Relaxed structures from a DFT study of P on Se's site in free-standing monolayer 2H-MoSe2

They can include metastable forms and reference structures, such as a clean host or a free molecule. Learned potentials proposed many of the starting structures, and made any amorphous part.

A slab (Mo36PSe71, charge +1, net moment 2 μB), relaxed in HSE06:
108
Lattice="19.6876 0 0 -9.8438 17.05 0 0 0 19" pbc="T T F"
Se 0.002 1.894 7.824
Se 3.299 1.881 7.85
Se 16.386 1.885 7.847
Se -1.641 4.756 7.848
Se 1.639 4.761 7.848
Se 8.181 16.089 7.846
Se 6.568 1.894 7.869
Se 9.846 1.894 7.871
Se 13.117 1.891 7.867
Se 4.924 4.736 7.866
Se 8.203 4.735 7.871
Se 11.483 4.738 7.871
Se 14.767 4.736 7.868
Se -3.284 7.586 7.868
Se 0.001 7.59 7.865
Se 3.282 7.583 7.869
Se 6.563 7.58 7.871
Se 9.846 7.577 7.872
Se 13.124 7.577 7.871
Se -4.92 10.419 7.871
Se -1.642 10.421 7.871
Se 1.64 10.425 7.869
Se 4.923 10.42 7.871
Se 8.202 10.417 7.871
Se 11.484 10.42 7.872
Se -6.559 13.254 7.868
Se -3.279 13.261 7.871
Se 0.002 13.261 7.871
Se 3.277 13.257 7.869
Se 6.557 13.257 7.868
Se 9.846 13.26 7.867
Se -8.185 16.095 7.85
Se -4.909 16.096 7.864
Se -1.639 16.099 7.87
Se 1.636 16.103 7.87
Se 4.913 16.097 7.866
Mo 6.566 0 9.52
Mo 9.841 -0.001 9.523
Mo 16.403 -0.001 9.509
Mo 4.92 2.838 9.514
Mo 8.206 2.839 9.523
Mo 11.485 2.843 9.522
Mo 14.761 2.835 9.513
Mo 18.035 2.846 9.488
Mo 1.654 2.853 9.489
Mo -3.276 5.69 9.514
Mo -0.003 5.691 9.511
Mo 3.28 5.684 9.514
Mo 6.562 5.685 9.521
Mo 9.841 5.683 9.523
Mo 13.127 5.681 9.521
Mo -4.924 8.525 9.523
Mo -1.641 8.526 9.521
Mo 1.642 8.532 9.52
Mo 4.92 8.526 9.522
Mo 8.205 8.523 9.523
Mo 11.485 8.527 9.523
Mo -6.56 11.364 9.523
Mo -3.28 11.369 9.523
Mo -0.002 11.367 9.523
Mo 3.282 11.365 9.523
Mo 6.563 11.368 9.522
Mo 9.84 11.367 9.521
Mo -8.197 14.211 9.514
Mo -4.922 14.206 9.521
Mo -1.638 14.206 9.523
Mo 1.641 14.21 9.523
Mo 4.916 14.204 9.52
Mo 8.2 14.207 9.513
Mo -6.551 17.043 9.512
Mo 3.278 17.047 9.52
Mo 9.837 17.035 9.488
P 0.005 1.894 10.876
Se 3.275 1.887 11.159
Se 6.56 1.895 11.171
Se 9.846 1.894 11.175
Se 13.125 1.892 11.172
Se 16.411 1.891 11.16
Se -1.635 4.731 11.159
Se 1.632 4.738 11.161
Se 4.919 4.733 11.167
Se 8.201 4.735 11.173
Se 11.485 4.737 11.174
Se 14.773 4.732 11.166
Se -3.281 7.579 11.172
Se 0.002 7.58 11.169
Se 3.279 7.576 11.17
Se 6.561 7.578 11.174
Se 9.846 7.577 11.175
Se 13.125 7.575 11.174
Se -4.92 10.419 11.175
Se -1.641 10.418 11.175
Se 1.64 10.422 11.175
Se 4.924 10.419 11.175
Se 8.202 10.419 11.174
Se 11.483 10.422 11.174
Se -6.564 13.261 11.172
Se -3.282 13.262 11.175
Se 0.002 13.261 11.176
Se 3.279 13.259 11.175
Se 6.561 13.264 11.171
Se 9.845 13.266 11.167
Se -8.203 16.113 11.158
Se -4.917 16.101 11.171
Se -1.641 16.101 11.175
Se 1.639 16.104 11.174
Se 4.923 16.102 11.168
Se 8.199 16.108 11.16

A slab (Mo36PSe71, net moment 1 μB), relaxed in HSE06:
108
Lattice="19.6876 0 0 -9.8438 17.05 0 0 0 19" pbc="T T F"
Se 0 1.894 7.824
Se 16.387 1.882 7.85
Se -1.64 4.759 7.85
Se 8.183 16.092 7.85
Se 3.301 1.882 7.85
Se 6.57 1.892 7.871
Se 9.844 1.894 7.874
Se 13.118 1.892 7.87
Se 4.922 4.736 7.87
Se 8.204 4.736 7.874
Se 11.484 4.736 7.874
Se 14.766 4.736 7.87
Se 1.64 4.759 7.85
Se -3.283 7.585 7.87
Se 0 7.59 7.868
Se 3.283 7.585 7.87
Se 6.563 7.578 7.874
Se 9.844 7.578 7.875
Se 13.125 7.578 7.874
Se -4.921 10.42 7.874
Se -1.641 10.423 7.873
Se 1.641 10.423 7.873
Se 4.922 10.419 7.874
Se 8.203 10.419 7.874
Se 11.485 10.419 7.874
Se -6.557 13.256 7.871
Se -3.278 13.259 7.873
Se 0 13.261 7.875
Se 3.278 13.259 7.873
Se 6.557 13.256 7.87
Se 9.844 13.261 7.87
Se -8.183 16.092 7.85
Se -4.911 16.097 7.868
Se -1.637 16.101 7.873
Se 1.637 16.101 7.873
Se 4.912 16.097 7.867
Mo 6.567 -0.001 9.522
Mo 9.844 -0.001 9.525
Mo 13.121 -0.001 9.521
Mo 1.653 2.849 9.488
Mo 4.924 2.836 9.515
Mo 8.204 2.841 9.524
Mo 11.484 2.841 9.524
Mo 14.764 2.836 9.514
Mo 18.035 2.849 9.488
Mo -3.278 5.688 9.514
Mo 0 5.691 9.51
Mo 3.278 5.688 9.514
Mo 6.562 5.683 9.522
Mo 9.844 5.683 9.525
Mo 13.126 5.683 9.522
Mo -4.922 8.525 9.524
Mo -1.641 8.529 9.521
Mo 1.642 8.529 9.521
Mo 4.922 8.525 9.524
Mo 8.203 8.525 9.525
Mo 11.485 8.525 9.525
Mo -6.562 11.366 9.524
Mo -3.281 11.367 9.525
Mo 0 11.367 9.525
Mo 3.281 11.367 9.525
Mo 6.562 11.366 9.524
Mo 9.844 11.368 9.522
Mo -8.197 14.209 9.514
Mo -4.919 14.206 9.522
Mo -1.64 14.208 9.525
Mo 1.64 14.208 9.525
Mo 4.919 14.206 9.521
Mo 8.198 14.209 9.514
Mo -6.556 17.046 9.511
Mo 6.556 17.046 9.51
Mo 9.844 17.036 9.488
P 0 1.894 10.873
Se 3.275 1.889 11.158
Se 6.561 1.893 11.171
Se 9.844 1.895 11.175
Se 13.127 1.893 11.171
Se 16.412 1.889 11.158
Se -1.633 4.734 11.158
Se 1.633 4.734 11.158
Se 4.916 4.733 11.166
Se 8.202 4.736 11.174
Se 11.486 4.736 11.174
Se 14.772 4.733 11.166
Se -3.28 7.577 11.171
Se 0 7.579 11.168
Se 3.28 7.577 11.171
Se 6.562 7.576 11.174
Se 9.844 7.578 11.175
Se 13.126 7.576 11.174
Se -4.922 10.419 11.175
Se -1.64 10.42 11.175
Se 1.641 10.42 11.175
Se 4.922 10.419 11.174
Se 8.204 10.421 11.174
Se 11.484 10.421 11.174
Se -6.562 13.263 11.171
Se -3.281 13.261 11.175
Se 0 13.261 11.176
Se 3.281 13.261 11.175
Se 6.563 13.263 11.171
Se 9.844 13.268 11.166
Se -8.201 16.111 11.158
Se -4.921 16.102 11.168
Se -1.64 16.102 11.175
Se 1.641 16.102 11.175
Se 4.921 16.102 11.168
Se 8.201 16.111 11.158

A slab (Mo36PSe71, net moment 1 μB), relaxed in HSE06:
108
Lattice="19.6876 0 0 -9.8438 17.05 0 0 0 19" pbc="T T F"
Se 0 1.894 7.826
Se 3.301 1.883 7.849
Se 16.387 1.883 7.849
Se -1.64 4.758 7.849
Se 1.64 4.758 7.849
Se -8.183 16.092 7.849
Se 8.184 16.092 7.849
Se 6.569 1.892 7.869
Se 9.844 1.894 7.873
Se 13.118 1.892 7.869
Se 4.922 4.736 7.869
Se 8.204 4.736 7.873
Se 11.484 4.736 7.873
Se 14.766 4.736 7.869
Se -3.283 7.584 7.869
Se 0 7.589 7.867
Se 3.283 7.584 7.869
Se 6.563 7.578 7.873
Se 9.844 7.578 7.874
Se 13.125 7.578 7.873
Se -4.921 10.42 7.873
Se -1.641 10.423 7.872
Se 1.641 10.423 7.872
Se 4.922 10.419 7.873
Se 8.203 10.419 7.873
Se 11.485 10.419 7.873
Se -6.557 13.256 7.869
Se -3.278 13.259 7.872
Se 0 13.261 7.873
Se 3.278 13.259 7.872
Se 6.558 13.256 7.869
Se 9.844 13.261 7.869
Se -4.912 16.097 7.867
Se -1.637 16.101 7.872
Se 1.637 16.101 7.872
Se 4.912 16.097 7.867
Mo 6.567 -0.001 9.52
Mo 9.844 -0.001 9.524
Mo 13.121 -0.001 9.52
Mo 1.654 2.849 9.488
Mo 4.924 2.836 9.514
Mo 8.204 2.841 9.523
Mo 11.484 2.841 9.523
Mo 14.764 2.836 9.514
Mo 18.034 2.849 9.488
Mo -3.277 5.688 9.514
Mo 0 5.691 9.51
Mo 3.278 5.688 9.514
Mo 6.562 5.683 9.521
Mo 9.844 5.683 9.523
Mo 13.126 5.683 9.521
Mo -4.922 8.525 9.523
Mo -1.641 8.529 9.52
Mo 1.642 8.529 9.52
Mo 4.922 8.525 9.523
Mo 8.203 8.525 9.523
Mo 11.485 8.525 9.523
Mo -6.562 11.366 9.523
Mo -3.281 11.367 9.524
Mo 0 11.367 9.523
Mo 3.281 11.367 9.523
Mo 6.562 11.366 9.523
Mo 9.844 11.367 9.521
Mo -8.197 14.209 9.514
Mo -4.919 14.205 9.52
Mo -1.64 14.208 9.523
Mo 1.64 14.208 9.523
Mo 4.919 14.205 9.52
Mo 8.197 14.209 9.514
Mo -6.556 17.046 9.51
Mo 6.556 17.046 9.51
Mo 9.844 17.034 9.488
P 0 1.894 10.871
Se 3.276 1.889 11.158
Se 6.561 1.893 11.17
Se 9.844 1.895 11.173
Se 13.127 1.893 11.17
Se 16.412 1.889 11.158
Se -1.633 4.734 11.158
Se 1.633 4.734 11.158
Se 4.916 4.733 11.165
Se 8.202 4.736 11.173
Se 11.486 4.736 11.173
Se 14.771 4.733 11.165
Se -3.28 7.577 11.17
Se 0 7.579 11.167
Se 3.28 7.577 11.17
Se 6.562 7.576 11.173
Se 9.844 7.578 11.173
Se 13.126 7.576 11.173
Se -4.922 10.419 11.173
Se -1.64 10.42 11.174
Se 1.641 10.42 11.174
Se 4.922 10.419 11.173
Se 8.204 10.421 11.173
Se 11.484 10.421 11.173
Se -6.562 13.263 11.17
Se -3.281 13.261 11.174
Se 0 13.261 11.174
Se 3.281 13.261 11.174
Se 6.562 13.263 11.17
Se 9.844 13.267 11.165
Se -8.201 16.11 11.158
Se -4.921 16.102 11.167
Se -1.64 16.102 11.174
Se 1.641 16.102 11.174
Se 4.921 16.102 11.167
Se 8.201 16.11 11.158

A slab (Mo36PSe71, charge -1), relaxed in HSE06:
108
Lattice="19.6876 0 0 -9.8438 17.05 0 0 0 19" pbc="T T F"
Se 0 1.894 7.802
Se 3.29 1.884 7.862
Se 6.565 1.891 7.889
Se 9.844 1.892 7.897
Se 13.122 1.891 7.889
Se 16.398 1.884 7.862
Se -1.636 4.749 7.862
Se 1.636 4.748 7.862
Se 4.921 4.736 7.884
Se 8.203 4.734 7.897
Se 11.484 4.734 7.897
Se 14.766 4.736 7.884
Se -3.28 7.582 7.889
Se 0 7.589 7.882
Se 3.28 7.582 7.889
Se 6.561 7.579 7.897
Se 9.844 7.578 7.899
Se 13.126 7.579 7.897
Se -4.92 10.42 7.897
Se -1.64 10.423 7.896
Se 1.64 10.423 7.896
Se 4.92 10.42 7.897
Se 8.202 10.42 7.897
Se 11.486 10.42 7.897
Se -6.558 13.26 7.889
Se -3.277 13.26 7.896
Se 0 13.261 7.898
Se 3.277 13.26 7.896
Se 6.558 13.26 7.889
Se 9.844 13.262 7.884
Se -8.19 16.101 7.862
Se -4.912 16.097 7.882
Se -1.638 16.1 7.896
Se 1.637 16.1 7.896
Se 4.912 16.097 7.883
Se 8.19 16.101 7.862
Mo 0 0.034 9.486
Mo -1.611 2.824 9.486
Mo 1.611 2.824 9.486
Mo 4.915 2.839 9.526
Mo 8.201 2.839 9.544
Mo 11.487 2.839 9.544
Mo 14.772 2.839 9.527
Mo -3.276 5.679 9.527
Mo 0 5.688 9.518
Mo 3.276 5.679 9.527
Mo 6.559 5.681 9.541
Mo 9.844 5.682 9.547
Mo 13.129 5.681 9.541
Mo -4.919 8.524 9.544
Mo -1.638 8.526 9.54
Mo 1.638 8.526 9.54
Mo 4.918 8.524 9.544
Mo 8.202 8.526 9.547
Mo 11.486 8.526 9.547
Mo -6.561 11.37 9.544
Mo -3.28 11.367 9.547
Mo 0 11.368 9.547
Mo 3.28 11.367 9.547
Mo 6.561 11.37 9.544
Mo 9.844 11.371 9.541
Mo -8.204 14.215 9.527
Mo -4.919 14.209 9.54
Mo -1.64 14.208 9.547
Mo 1.64 14.208 9.548
Mo 4.919 14.209 9.54
Mo 8.204 14.215 9.527
Mo -6.559 17.048 9.518
Mo -3.281 17.047 9.54
Mo 0 17.048 9.547
Mo 3.281 17.047 9.54
Mo 6.559 17.048 9.518
P 0 1.894 11.049
Se 3.24 1.896 11.161
Se 6.547 1.894 11.186
Se 9.844 1.894 11.194
Se 13.141 1.894 11.186
Se 16.448 1.896 11.161
Se -1.622 4.699 11.161
Se 1.621 4.699 11.161
Se 4.906 4.727 11.18
Se 8.198 4.734 11.193
Se 11.49 4.734 11.193
Se 14.781 4.727 11.18
Se -3.273 7.564 11.186
Se 0 7.566 11.183
Se 3.273 7.564 11.186
Se 6.558 7.574 11.193
Se 9.844 7.578 11.195
Se 13.13 7.574 11.193
Se -4.922 10.419 11.194
Se -1.64 10.416 11.195
Se 1.64 10.416 11.195
Se 4.922 10.419 11.194
Se 8.204 10.425 11.193
Se 11.484 10.425 11.193
Se -6.57 13.275 11.186
Se -3.284 13.263 11.195
Se 0 13.261 11.198
Se 3.284 13.263 11.195
Se 6.57 13.275 11.186
Se 9.844 13.279 11.18
Se -8.226 16.138 11.161
Se -4.932 16.109 11.183
Se -1.644 16.104 11.195
Se 1.644 16.104 11.195
Se 4.932 16.109 11.183
Se 8.225 16.138 11.161

A slab (Mo36PSe71, charge +1), relaxed in rev-vdW-DF2:
108
Lattice="19.8217 0 0 -9.9108 17.1661 0 0 0 19" pbc="T T F"
Se 0 1.908 7.817
Se 3.33 1.898 7.824
Se 6.619 1.906 7.831
Se 9.911 1.909 7.83
Se 13.203 1.906 7.831
Se 16.493 1.897 7.824
Se -1.655 4.797 7.824
Se 1.654 4.797 7.827
Se 4.956 4.769 7.838
Se 8.26 4.771 7.83
Se 11.561 4.771 7.83
Se 14.865 4.769 7.837
Se -3.307 7.641 7.832
Se 0 7.64 7.836
Se 3.307 7.64 7.833
Se 6.609 7.629 7.831
Se 9.91 7.629 7.829
Se 13.212 7.629 7.83
Se -4.957 10.49 7.829
Se -1.653 10.494 7.829
Se 1.653 10.494 7.83
Se 4.956 10.489 7.83
Se 8.259 10.488 7.829
Se 11.561 10.488 7.828
Se -6.6 13.343 7.83
Se -3.301 13.348 7.828
Se 3.3 13.349 7.829
Se 6.599 13.342 7.829
Se 9.91 13.35 7.834
Se 0 13.351 7.829
Se -8.236 16.198 7.823
Se -4.946 16.208 7.834
Se -1.648 16.211 7.829
Se 1.648 16.212 7.829
Se 4.946 16.208 7.833
Se 8.237 16.196 7.821
Mo 6.615 0 9.505
Mo 9.911 0.001 9.504
Mo 13.206 0 9.505
Mo 1.698 2.889 9.502
Mo 4.972 2.853 9.507
Mo 8.263 2.864 9.505
Mo 11.559 2.864 9.505
Mo 14.85 2.854 9.505
Mo 18.122 2.888 9.501
Mo -3.306 5.74 9.506
Mo -0.001 5.734 9.51
Mo 3.305 5.741 9.508
Mo 6.61 5.723 9.507
Mo 9.911 5.723 9.504
Mo 13.211 5.724 9.505
Mo -1.656 8.59 9.506
Mo 1.655 8.591 9.507
Mo 4.959 8.585 9.506
Mo 8.259 8.583 9.503
Mo 11.561 8.583 9.503
Mo 14.862 8.585 9.505
Mo -3.305 11.444 9.504
Mo 0 11.445 9.504
Mo 3.304 11.444 9.504
Mo 6.607 11.439 9.504
Mo 9.91 11.441 9.503
Mo 13.213 11.44 9.503
Mo -8.245 14.295 9.502
Mo -4.952 14.298 9.504
Mo -1.652 14.305 9.503
Mo 1.651 14.305 9.503
Mo 4.952 14.298 9.504
Mo 8.244 14.295 9.503
Mo 9.911 17.112 9.499
Mo -6.597 17.162 9.508
Mo 6.598 17.16 9.507
P -0.001 1.906 10.747
Se 3.334 1.897 11.18
Se 6.624 1.904 11.183
Se 9.911 1.908 11.179
Se 13.198 1.904 11.181
Se 16.488 1.896 11.178
Se -1.659 4.799 11.18
Se 1.657 4.8 11.18
Se 4.96 4.771 11.178
Se 8.262 4.771 11.179
Se 11.56 4.771 11.179
Se 14.861 4.771 11.177
Se -3.31 7.645 11.182
Se -0.001 7.647 11.182
Se 3.308 7.646 11.183
Se 6.61 7.631 11.179
Se 9.911 7.63 11.177
Se 13.211 7.631 11.178
Se -4.957 10.491 11.178
Se -1.652 10.497 11.18
Se 1.652 10.497 11.18
Se 4.957 10.491 11.179
Se 8.259 10.488 11.178
Se 11.561 10.488 11.177
Se -6.598 13.34 11.179
Se -3.3 13.349 11.178
Se 3.299 13.35 11.178
Se 6.597 13.34 11.18
Se 9.911 13.346 11.175
Se 0 13.352 11.176
Se -8.235 16.192 11.177
Se -4.941 16.204 11.179
Se -1.648 16.209 11.179
Se 1.647 16.21 11.179
Se 4.941 16.204 11.179
Se 8.236 16.192 11.178

A slab (Mo36PSe71, net moment 1 μB), relaxed in rev-vdW-DF2:
108
Lattice="19.8217 0 0 -9.9108 17.1661 0 0 0 19" pbc="T T F"
Se 0 1.907 7.801
Se 3.318 1.897 7.832
Se 6.613 1.905 7.848
Se 16.503 1.896 7.834
Se -1.65 4.787 7.833
Se 1.649 4.788 7.833
Se 4.954 4.768 7.848
Se 14.867 4.768 7.85
Se -3.304 7.635 7.85
Se 0 7.641 7.847
Se 3.305 7.636 7.85
Se -6.602 13.347 7.849
Se 9.91 13.352 7.849
Se -8.242 16.205 7.833
Se -4.946 16.207 7.845
Se 4.946 16.206 7.848
Se 8.241 16.204 7.834
Se 9.911 1.907 7.852
Se 13.209 1.905 7.85
Se 8.259 4.769 7.852
Se 11.563 4.768 7.852
Se 6.607 7.63 7.852
Se 9.911 7.629 7.853
Se 13.214 7.629 7.852
Se -4.955 10.49 7.853
Se -1.652 10.494 7.851
Se 1.653 10.495 7.851
Se 4.955 10.491 7.853
Se 8.259 10.49 7.852
Se 11.562 10.49 7.852
Se -3.3 13.349 7.851
Se 3.301 13.35 7.852
Se 6.602 13.347 7.85
Se 0 13.351 7.852
Se -1.648 16.21 7.851
Se 1.649 16.211 7.852
Mo 6.611 -0.001 9.521
Mo 9.911 -0.001 9.525
Mo 1.657 2.865 9.495
Mo 4.958 2.856 9.515
Mo 8.259 2.861 9.524
Mo 11.563 2.861 9.525
Mo 14.864 2.856 9.517
Mo 18.165 2.864 9.496
Mo -3.3 5.727 9.517
Mo -0.001 5.731 9.515
Mo 3.3 5.727 9.516
Mo 6.606 5.721 9.523
Mo 9.911 5.722 9.525
Mo 13.216 5.721 9.524
Mo -4.955 8.583 9.525
Mo -1.652 8.587 9.523
Mo 1.653 8.588 9.523
Mo 4.956 8.584 9.525
Mo 8.259 8.583 9.525
Mo 11.563 8.583 9.525
Mo -6.607 11.444 9.524
Mo -3.303 11.444 9.525
Mo 0 11.445 9.525
Mo 3.304 11.445 9.526
Mo 6.607 11.444 9.525
Mo 9.91 11.446 9.524
Mo -8.253 14.305 9.516
Mo -4.952 14.302 9.522
Mo -1.651 14.304 9.525
Mo 1.651 14.304 9.526
Mo 4.953 14.302 9.524
Mo 8.253 14.305 9.518
Mo -6.6 17.162 9.513
Mo 3.3 17.164 9.524
Mo 6.599 17.161 9.516
Mo 9.91 17.159 9.495
P 0 1.907 10.914
Se 3.299 1.902 11.182
Se 6.606 1.906 11.194
Se 9.91 1.908 11.197
Se 13.215 1.906 11.196
Se 16.524 1.902 11.184
Se -1.644 4.766 11.184
Se 1.644 4.767 11.183
Se 4.95 4.765 11.189
Se 8.257 4.768 11.196
Se 11.564 4.768 11.197
Se 14.872 4.765 11.191
Se -3.302 7.629 11.195
Se 0 7.633 11.194
Se 3.302 7.63 11.195
Se 6.606 7.628 11.197
Se 9.911 7.629 11.197
Se 13.215 7.628 11.197
Se -4.956 10.49 11.197
Se -1.652 10.492 11.198
Se 1.652 10.491 11.199
Se 4.956 10.49 11.198
Se 8.26 10.491 11.197
Se 11.562 10.492 11.197
Se -6.606 13.353 11.194
Se -3.303 13.351 11.198
Se 0 13.351 11.198
Se 3.303 13.351 11.199
Se 6.607 13.352 11.196
Se 9.911 13.358 11.191
Se -8.257 16.22 11.182
Se -4.953 16.211 11.192
Se -1.652 16.212 11.197
Se 1.65 16.212 11.198
Se 4.953 16.211 11.195
Se 8.257 16.22 11.184

A slab (Mo36PSe71, charge -1), relaxed in rev-vdW-DF2:
108
Lattice="19.8217 0 0 -9.9108 17.1661 0 0 0 19" pbc="T T F"
Se 0 1.907 7.778
Se 3.311 1.898 7.84
Se 16.51 1.897 7.84
Se -1.647 4.78 7.84
Se 1.647 4.78 7.841
Se -8.246 16.211 7.84
Se 8.246 16.21 7.841
Se 6.611 1.903 7.867
Se 9.911 1.905 7.876
Se 13.211 1.903 7.867
Se 4.955 4.768 7.861
Se 8.259 4.767 7.875
Se 11.562 4.767 7.875
Se 14.866 4.768 7.862
Se -3.302 7.634 7.867
Se 0 7.641 7.86
Se 3.302 7.634 7.868
Se 6.606 7.631 7.875
Se 9.911 7.629 7.878
Se 13.216 7.63 7.875
Se -4.953 10.491 7.876
Se -1.651 10.495 7.875
Se 1.651 10.495 7.875
Se 4.953 10.492 7.876
Se 8.257 10.491 7.875
Se 11.564 10.491 7.875
Se -6.602 13.35 7.867
Se -3.299 13.349 7.875
Se 3.299 13.35 7.875
Se 0 13.351 7.878
Se 6.602 13.35 7.867
Se 9.911 13.352 7.861
Se -4.945 16.207 7.86
Se -1.649 16.209 7.875
Se 1.648 16.209 7.875
Se 4.945 16.206 7.86
Mo 0 0.036 9.487
Mo 9.91 -0.002 9.548
Mo -1.62 2.842 9.488
Mo 1.619 2.843 9.488
Mo 4.949 2.858 9.526
Mo 8.257 2.858 9.545
Mo 11.565 2.858 9.545
Mo 14.872 2.858 9.527
Mo -3.298 5.718 9.527
Mo 0 5.727 9.519
Mo 3.298 5.718 9.527
Mo 6.603 5.72 9.542
Mo 9.911 5.721 9.548
Mo 13.218 5.72 9.542
Mo -4.952 8.583 9.545
Mo -1.649 8.585 9.541
Mo 1.649 8.585 9.541
Mo 4.952 8.583 9.546
Mo 8.258 8.584 9.548
Mo 11.564 8.584 9.548
Mo -6.605 11.447 9.546
Mo -3.302 11.444 9.548
Mo 0 11.445 9.549
Mo 3.302 11.445 9.549
Mo 6.606 11.447 9.546
Mo 9.91 11.449 9.542
Mo -8.259 14.312 9.526
Mo -4.952 14.306 9.54
Mo -1.651 14.304 9.549
Mo 1.651 14.304 9.549
Mo 4.953 14.306 9.541
Mo 8.26 14.312 9.527
Mo -6.603 17.164 9.518
Mo -3.304 17.163 9.54
Mo 3.303 17.163 9.541
Mo 6.603 17.163 9.519
P -0.001 1.906 11.068
Se 3.264 1.909 11.183
Se 6.591 1.907 11.21
Se 9.911 1.907 11.219
Se 13.23 1.907 11.21
Se 16.558 1.909 11.183
Se -1.634 4.733 11.184
Se 1.633 4.733 11.183
Se 4.94 4.759 11.203
Se 8.254 4.766 11.217
Se 11.568 4.766 11.217
Se 14.882 4.759 11.203
Se -3.295 7.616 11.21
Se 0 7.618 11.207
Se 3.296 7.616 11.21
Se 6.602 7.626 11.217
Se 9.911 7.629 11.22
Se 13.219 7.626 11.217
Se -4.955 10.49 11.219
Se -1.651 10.487 11.219
Se 1.652 10.487 11.219
Se 4.955 10.491 11.219
Se 8.26 10.496 11.217
Se 11.562 10.496 11.217
Se -6.614 13.365 11.21
Se -3.307 13.353 11.219
Se 0 13.351 11.222
Se 3.306 13.354 11.219
Se 6.614 13.365 11.21
Se 9.911 13.37 11.203
Se -8.28 16.247 11.182
Se -4.966 16.218 11.207
Se -1.656 16.214 11.219
Se 1.655 16.214 11.219
Se 4.965 16.218 11.207
Se 8.281 16.246 11.183
